Relaxed structures: P-3m1 Mg3Sb2(0001) on P6322 BaAl2O4(0001)

4 cells of Mg3Sb2(0001) on 3 of BaAl2O4(0001), with [2-1-10] along [1-100]; the film is strained by −1.5% and −1.5% in the plane and +1.0% along its normal. The learned potential PET-MAD placed the film on the substrate, for up to three pairs of terminations. DFT then relaxed up to 6 Å on each side of the interface, with the rest of the substrate held and the rest of the film rigid, and the same atoms of each slab alone.

The interface (30 Al, 15 Ba, 48 Mg, 60 O and 32 Sb atoms), relaxed in r2SCAN+rVV10:
185
Lattice="0 8.9779 0 -7.7751 -4.489 0 0 0 64" pbc="T T F"
O -7.767 1.495 7.474
O -2.584 1.495 7.474
O -5.176 5.984 7.474
Ba -5.188 -0.001 7.734
Ba -0.005 -0.001 7.734
Ba -2.596 4.488 7.734
Al -5.183 -2.992 9.204
Al -2.592 1.497 9.204
Al 0 5.986 9.204
O -6.861 -2.911 9.78
O -4.279 -1.579 9.786
O -7.008 0.008 9.789
O -1.825 0.008 9.789
O -4.269 1.578 9.78
O -6.871 2.909 9.786
O -1.687 2.909 9.786
O -4.417 4.497 9.789
O -1.677 6.066 9.78
Al -2.593 -1.496 10.264
Al -5.184 2.993 10.264
Al -0.001 2.993 10.264
Ba -5.184 0.001 12.004
Ba -0.001 0.001 12.004
O -5.183 2.989 12.004
O 0 2.989 12.004
Ba -2.592 4.49 12.004
O -2.591 7.478 12.004
Al -2.592 -1.496 13.745
Al -5.183 2.993 13.745
Al 0 2.993 13.745
O -6.095 -1.579 14.222
O -3.361 0 14.222
O -6.095 1.579 14.222
O -0.911 1.579 14.222
O -3.503 2.91 14.222
O -5.952 4.489 14.222
O -0.769 4.489 14.222
O -3.503 6.068 14.222
O -0.911 7.399 14.222
Al -5.183 -2.993 14.7
Al -2.592 1.496 14.7
Al 0 5.985 14.7
O -5.183 -2.993 16.439
Ba -5.183 0 16.439
Ba 0 0 16.439
O -2.592 1.496 16.439
Ba -2.592 4.489 16.439
O 0 5.985 16.439
Al -5.183 -2.993 18.178
Al -2.592 1.496 18.178
Al 0 5.985 18.178
O -6.864 -2.91 18.656
O -4.272 -1.579 18.656
O -7.006 0 18.656
O -1.823 0 18.656
O -4.272 1.579 18.656
O -6.864 2.91 18.656
O -1.68 2.91 18.656
O -4.415 4.489 18.656
O -1.68 6.068 18.656
Al -2.592 -1.496 19.133
Al -5.183 2.993 19.133
Al 0 2.993 19.133
O -2.592 -1.496 20.872
Ba -5.183 0 20.872
Ba 0 0 20.872
O -5.183 2.993 20.872
O 0 2.993 20.872
Ba -2.592 4.489 20.872
Al -2.592 -1.496 22.612
Al -5.183 2.993 22.612
Al 0 2.993 22.612
O -6.095 -1.579 23.089
O -3.361 0 23.089
O -6.095 1.579 23.089
O -0.911 1.579 23.089
O -3.503 2.91 23.089
O -5.952 4.489 23.089
O -0.769 4.489 23.089
O -3.503 6.068 23.089
O -0.911 7.399 23.089
Al -5.184 -2.992 23.6
Al -2.591 1.496 23.622
Al 0 5.985 23.551
Ba -5.172 0.026 25.233
Ba -0.026 -0.008 25.231
Ba -2.571 4.468 25.231
O -0.006 5.989 25.271
O -5.186 -2.99 25.355
O -2.592 1.496 25.388
Al -7.771 1.493 27.002
Al -5.181 -2.992 27.118
Al -2.585 1.495 27.207
O -6.879 0.012 27.392
O -6.933 3.004 27.4
O -1.722 5.945 27.411
O -1.791 -0.13 27.477
O -4.385 1.619 27.495
O -1.582 2.996 27.483
O -4.33 4.474 27.547
O -6.913 -2.971 27.561
O -4.291 -1.504 27.552
Al -7.658 -1.43 28.111
Al -5.291 3.062 28.108
Al -2.587 7.349 28.11
Mg -2.581 4.33 28.745
Mg -5.023 0.084 28.756
Mg -0.143 0.077 28.75
Sb -2.518 1.468 30.292
Sb -6.83 -1.043 30.597
Sb -6.015 3.634 30.589
Sb -2.706 6.455 30.597
Mg -7.772 1.537 31.032
Mg -5.216 -2.96 32.105
Mg -4.729 1.492 32.09
Mg -1.582 3.469 32.141
Mg -1.523 -0.404 32.252
Sb -3.994 -0.707 33.905
Sb -0.063 1.532 33.91
Sb -3.955 3.803 33.901
Sb -0.086 6.034 33.917
Mg -6.556 -0.7 34.927
Mg -2.669 1.545 34.927
Mg -6.556 3.789 34.927
Mg -2.669 6.034 34.927
Mg -3.96 -0.701 36.831
Mg -0.072 1.543 36.831
Mg -3.96 3.788 36.831
Mg -0.072 6.032 36.831
Sb -6.553 -0.701 37.865
Sb -2.665 1.544 37.865
Sb -6.553 3.788 37.865
Sb -2.665 6.033 37.865
Mg -5.259 -2.945 39.517
Mg -1.371 -0.7 39.517
Mg -5.259 1.544 39.517
Mg -1.371 3.789 39.517
Sb -3.963 -0.7 41.17
Sb -0.076 1.544 41.17
Sb -3.963 3.789 41.17
Sb -0.076 6.033 41.17
Mg -6.556 -0.7 42.204
Mg -2.669 1.545 42.204
Mg -6.556 3.789 42.204
Mg -2.669 6.034 42.204
Mg -3.96 -0.701 44.109
Mg -0.072 1.543 44.109
Mg -3.96 3.788 44.109
Mg -0.072 6.032 44.109
Sb -6.553 -0.701 45.142
Sb -2.665 1.544 45.142
Sb -6.553 3.788 45.142
Sb -2.665 6.033 45.142
Mg -5.259 -2.945 46.794
Mg -1.371 -0.7 46.794
Mg -5.259 1.544 46.794
Mg -1.371 3.789 46.794
Sb -3.963 -0.7 48.447
Sb -0.076 1.544 48.447
Sb -3.963 3.789 48.447
Sb -0.076 6.033 48.447
Mg -6.556 -0.7 49.481
Mg -2.669 1.545 49.481
Mg -6.556 3.789 49.481
Mg -2.669 6.034 49.481
Mg -3.96 -0.701 51.386
Mg -0.072 1.543 51.386
Mg -3.96 3.788 51.386
Mg -0.072 6.032 51.386
Sb -6.553 -0.702 52.421
Sb -2.665 1.542 52.421
Sb -6.553 3.787 52.421
Sb -2.665 6.031 52.421
Mg -5.255 -2.948 54.023
Mg -1.368 -0.703 54.023
Mg -5.255 1.541 54.023
Mg -1.368 3.786 54.023
Sb -3.968 -0.701 55.752
Sb -0.08 1.543 55.752
Sb -3.968 3.788 55.752
Sb -0.08 6.032 55.752
Mg -6.561 -0.7 56.545
Mg -2.673 1.545 56.545
Mg -6.561 3.789 56.545
Mg -2.673 6.034 56.545

The strained slab of P-3m1 Mg3Sb2(0001) alone (48 Mg and 32 Sb atoms), relaxed in r2SCAN+rVV10:
80
Lattice="0 8.9779 0 -7.7751 -4.489 0 0 0 40.32" pbc="T T F"
Mg -3.921 -0.644 6.758
Mg -0.034 1.601 6.758
Mg -3.921 3.845 6.758
Mg -0.034 6.09 6.758
Sb -6.512 -0.641 7.52
Sb -2.624 1.603 7.52
Sb -6.512 3.848 7.52
Sb -2.624 6.092 7.52
Mg -5.221 -2.902 9.255
Mg -1.334 -0.657 9.255
Mg -5.221 1.587 9.255
Mg -1.334 3.832 9.255
Sb -3.932 -0.665 10.902
Sb -0.044 1.579 10.902
Sb -3.932 3.824 10.902
Sb -0.044 6.068 10.902
Mg -6.523 -0.662 11.93
Mg -2.635 1.582 11.93
Mg -6.523 3.826 11.93
Mg -2.635 6.071 11.93
Mg -3.926 -0.664 13.835
Mg -0.039 1.58 13.835
Mg -3.926 3.825 13.835
Mg -0.039 6.069 13.835
Sb -6.52 -0.663 14.868
Sb -2.632 1.581 14.868
Sb -6.52 3.825 14.868
Sb -2.632 6.07 14.868
Mg -5.226 -2.908 16.521
Mg -1.338 -0.663 16.521
Mg -5.226 1.581 16.521
Mg -1.338 3.826 16.521
Sb -3.93 -0.663 18.174
Sb -0.042 1.581 18.174
Sb -3.93 3.826 18.174
Sb -0.042 6.07 18.174
Mg -6.523 -0.662 19.208
Mg -2.635 1.582 19.208
Mg -6.523 3.826 19.208
Mg -2.635 6.071 19.208
Mg -3.926 -0.664 21.112
Mg -0.039 1.58 21.112
Mg -3.926 3.825 21.112
Mg -0.039 6.069 21.112
Sb -6.52 -0.663 22.146
Sb -2.632 1.581 22.146
Sb -6.52 3.825 22.146
Sb -2.632 6.07 22.146
Mg -5.226 -2.908 23.798
Mg -1.338 -0.663 23.798
Mg -5.226 1.581 23.798
Mg -1.338 3.826 23.798
Sb -3.93 -0.663 25.451
Sb -0.042 1.581 25.451
Sb -3.93 3.826 25.451
Sb -0.042 6.07 25.451
Mg -6.523 -0.662 26.485
Mg -2.635 1.582 26.485
Mg -6.523 3.826 26.485
Mg -2.635 6.071 26.485
Mg -3.926 -0.664 28.39
Mg -0.039 1.58 28.39
Mg -3.926 3.825 28.39
Mg -0.039 6.069 28.39
Sb -6.519 -0.665 29.425
Sb -2.632 1.58 29.425
Sb -6.519 3.824 29.425
Sb -2.632 6.069 29.425
Mg -5.222 -2.911 31.026
Mg -1.334 -0.666 31.026
Mg -5.222 1.578 31.026
Mg -1.334 3.823 31.026
Sb -3.934 -0.664 32.756
Sb -0.046 1.58 32.756
Sb -3.934 3.825 32.756
Sb -0.046 6.069 32.756
Mg -6.527 -0.663 33.549
Mg -2.64 1.582 33.549
Mg -6.527 3.826 33.549
Mg -2.64 6.071 33.549

The interface (30 Al, 15 Ba, 48 Mg, 60 O and 32 Sb atoms), relaxed in r2SCAN+rVV10:
185
Lattice="0 8.9779 0 -7.7751 -4.489 0 0 0 64" pbc="T T F"
Al -5.19 -2.994 7.386
Al -2.599 1.495 7.386
Al -0.007 5.984 7.386
O -6.856 -2.897 7.596
O -4.275 -1.601 7.616
O -7.033 0.004 7.604
O -1.85 0.004 7.604
O -4.264 1.592 7.596
O -6.867 2.888 7.616
O -1.684 2.888 7.616
O -4.442 4.493 7.604
O -1.673 6.081 7.596
Al -2.597 -1.498 8.036
Al -5.188 2.991 8.036
Al -0.005 2.991 8.036
O -7.771 -1.499 9.786
Ba -5.188 -0.001 9.77
Ba -0.004 -0.001 9.77
O -5.179 2.99 9.786
Ba -2.596 4.488 9.77
O -2.587 7.479 9.786
Al -2.592 -1.496 11.525
Al -5.183 2.993 11.525
Al 0 2.993 11.525
O -6.095 -1.579 12.002
O -3.361 0 12.002
O -6.095 1.579 12.002
O -0.911 1.579 12.002
O -3.503 2.91 12.002
O -5.952 4.489 12.002
O -0.769 4.489 12.002
O -3.503 6.068 12.002
O -0.911 7.399 12.002
Al -5.183 -2.993 12.479
Al -2.592 1.496 12.479
Al 0 5.985 12.479
O -5.183 -2.993 14.219
Ba -5.183 0 14.219
Ba 0 0 14.219
O -2.592 1.496 14.219
Ba -2.592 4.489 14.219
O 0 5.985 14.219
Al -5.183 -2.993 15.958
Al -2.592 1.496 15.958
Al 0 5.985 15.958
O -6.864 -2.91 16.435
O -4.272 -1.579 16.435
O -7.006 0 16.435
O -1.823 0 16.435
O -4.272 1.579 16.435
O -6.864 2.91 16.435
O -1.68 2.91 16.435
O -4.415 4.489 16.435
O -1.68 6.068 16.435
Al -2.592 -1.496 16.913
Al -5.183 2.993 16.913
Al 0 2.993 16.913
O -2.592 -1.496 18.652
Ba -5.183 0 18.652
Ba 0 0 18.652
O -5.183 2.993 18.652
O 0 2.993 18.652
Ba -2.592 4.489 18.652
Al -2.592 -1.496 20.391
Al -5.183 2.993 20.391
Al 0 2.993 20.391
O -6.095 -1.579 20.869
O -3.361 0 20.869
O -6.095 1.579 20.869
O -0.911 1.579 20.869
O -3.503 2.91 20.869
O -5.952 4.489 20.869
O -0.769 4.489 20.869
O -3.503 6.068 20.869
O -0.911 7.399 20.869
Al -5.183 -2.993 21.346
Al -2.592 1.496 21.346
Al 0 5.985 21.346
O -5.273 -2.961 23.087
Ba -5.185 -0.001 23.068
Ba -0.002 -0.001 23.082
O -2.57 1.399 23.086
O -7.699 1.567 23.086
Ba -2.597 4.488 23.073
Al -5.213 -2.979 24.829
Al -7.753 1.509 24.827
Al -2.598 1.466 24.827
O -1.653 2.894 25.198
O -4.452 4.465 25.2
O -1.689 6.104 25.19
O -4.272 -1.571 25.276
O -7.006 -0.014 25.26
O -4.291 1.576 25.257
O -6.853 -2.896 25.44
O -1.854 0.006 25.446
O -6.862 2.88 25.457
Al -0.022 3.021 25.845
Al -5.151 2.989 25.852
Al -2.613 7.449 25.851
Ba -2.592 4.489 27.184
Ba -5.194 0.002 27.387
Ba -0.012 -0.002 27.47
O -4.892 3.021 27.578
O -0.177 3.219 27.573
O -2.684 7.213 27.579
Mg -4.66 2.929 29.492
Mg -0.204 3.452 29.488
Mg -2.904 7.07 29.493
Sb -2.624 0.742 30.248
Sb -5.814 -2.547 30.26
Sb -7.067 1.835 30.295
Sb -2.571 4.487 30.659
Mg -7.765 -4.479 31.01
Mg -5.176 0.004 31.741
Mg -4.884 4.613 32.418
Mg -1.323 6.404 32.45
Mg -1.609 2.417 32.455
Sb -0.029 8.953 33.912
Sb -3.899 -2.21 34.008
Sb -7.772 -0.073 34.015
Sb -3.986 2.203 34.008
Mg -6.511 -2.268 35.016
Mg -2.624 -0.024 35.016
Mg -6.511 2.221 35.016
Mg -2.624 4.465 35.016
Mg -3.915 2.219 36.92
Mg -0.027 4.463 36.92
Mg -3.915 6.708 36.92
Mg -0.027 8.952 36.92
Sb -6.508 -2.269 37.954
Sb -2.62 -0.025 37.954
Sb -6.508 2.22 37.954
Sb -2.62 4.464 37.954
Mg -5.214 -0.024 39.606
Mg -1.326 2.22 39.606
Mg -5.214 4.465 39.606
Mg -1.326 6.709 39.606
Sb -3.918 2.22 41.259
Sb -0.031 4.464 41.259
Sb -3.918 6.709 41.259
Sb -0.031 8.953 41.259
Mg -6.511 -2.268 42.293
Mg -2.624 -0.024 42.293
Mg -6.511 2.221 42.293
Mg -2.624 4.465 42.293
Mg -3.915 2.219 44.198
Mg -0.027 4.463 44.198
Mg -3.915 6.708 44.198
Mg -0.027 8.952 44.198
Sb -6.508 -2.269 45.231
Sb -2.62 -0.025 45.231
Sb -6.508 2.22 45.231
Sb -2.62 4.464 45.231
Mg -5.214 -0.024 46.883
Mg -1.326 2.22 46.883
Mg -5.214 4.465 46.883
Mg -1.326 6.709 46.883
Sb -3.918 2.22 48.536
Sb -0.031 4.464 48.536
Sb -3.918 6.709 48.536
Sb -0.031 8.953 48.536
Mg -6.511 -2.268 49.571
Mg -2.624 -0.024 49.571
Mg -6.511 2.221 49.571
Mg -2.624 4.465 49.571
Mg -3.915 2.219 51.475
Mg -0.027 4.463 51.475
Mg -3.915 6.708 51.475
Mg -0.027 8.952 51.475
Sb -6.508 -2.271 52.51
Sb -2.62 -0.026 52.51
Sb -6.508 2.218 52.51
Sb -2.62 4.463 52.51
Mg -5.21 -0.027 54.111
Mg -1.323 2.217 54.111
Mg -5.21 4.462 54.111
Mg -1.323 6.706 54.111
Sb -3.922 2.219 55.841
Sb -0.035 4.464 55.841
Sb -3.922 6.708 55.841
Sb -0.035 8.953 55.841
Mg -6.516 -2.268 56.634
Mg -2.628 -0.024 56.634
Mg -6.516 2.221 56.634
Mg -2.628 4.465 56.634
